Relaxed surfaces of Si2S (Cmcm)

Miller indices refer to the conventional cell with roughly a = 3.9 Å, b = 18.5 Å, c = 3.4 Å. A slab's termination, or an adsorbate's site, needn't be the most stable one. Unless it was free, the lattice is the bulk crystal's, which may come from another functional.

A (010) slab (4 S and 8 Si atoms), relaxed in r2SCAN+rVV10:
12
Lattice="3.4691 0 0 0 3.891 0 0 0 29.929" pbc="T T F"
S 2.602 0 6.858
Si 0.867 0 8.185
Si 0.867 1.946 9.504
Si 2.602 1.946 10.991
Si 2.602 0 12.31
S 0.867 0 13.637
S 2.602 1.946 16.292
Si 0.867 1.946 17.619
Si 0.867 0 18.938
Si 2.602 0 20.425
Si 2.602 1.946 21.744
S 0.867 1.946 23.071
